Relaxed surfaces of ZrB (Cmcm)

Miller indices refer to the conventional cell with roughly a = 3.5 Å, b = 9.6 Å, c = 3.2 Å. A slab's termination, or an adsorbate's site, needn't be the most stable one. Unless it was free, the lattice is the bulk crystal's, which may come from another functional.

A (010) slab (4 B and 4 Zr atoms), relaxed in RPBE:
8
Lattice="3.2605 0 0 0 3.5656 0 0 0 22.4054" pbc="T T F"
Zr 0.815 0 7.542
B 2.445 1.783 8.381
B 0.815 1.783 9.302
Zr 2.445 0 10.174
Zr 0.815 1.783 12.231
B 2.445 0 13.104
B 0.815 0 14.024
Zr 2.445 1.783 14.863

A (010) slab with N added as an adsorbate (16 B, 1 N and 16 Zr atoms), relaxed in RPBE with the first 16 atoms held:
33
Lattice="0 7.1313 0 -6.521 -3.5656 0 0 0 22.4054" pbc="T T F"
Zr -5.706 0 6.292
Zr -2.445 0 6.292
Zr -5.706 3.566 6.292
Zr -2.445 3.566 6.292
B -4.076 -1.783 7.131
B -4.076 1.783 7.131
B -0.815 1.783 7.131
B -0.815 5.348 7.131
B -5.706 -1.783 8.052
B -5.706 1.783 8.052
B -2.445 1.783 8.052
B -2.445 5.348 8.052
Zr -4.076 0 8.924
Zr -0.815 0 8.924
Zr -4.076 3.566 8.924
Zr -0.815 3.566 8.924
Zr -5.706 -1.783 10.979
Zr -5.706 1.783 10.979
Zr -2.445 1.822 10.974
Zr -2.445 5.31 10.974
B -4.085 0 11.784
B -0.806 0 11.784
B -4.083 3.566 11.922
B -0.808 3.566 11.922
B -2.445 0 12.671
B -5.711 0 12.776
B -5.7 3.566 12.776
B -2.445 3.566 12.843
Zr -4.023 -1.671 13.641
Zr -4.023 1.671 13.641
Zr -0.868 1.671 13.641
Zr -0.868 5.46 13.641
N -2.445 0 14.235
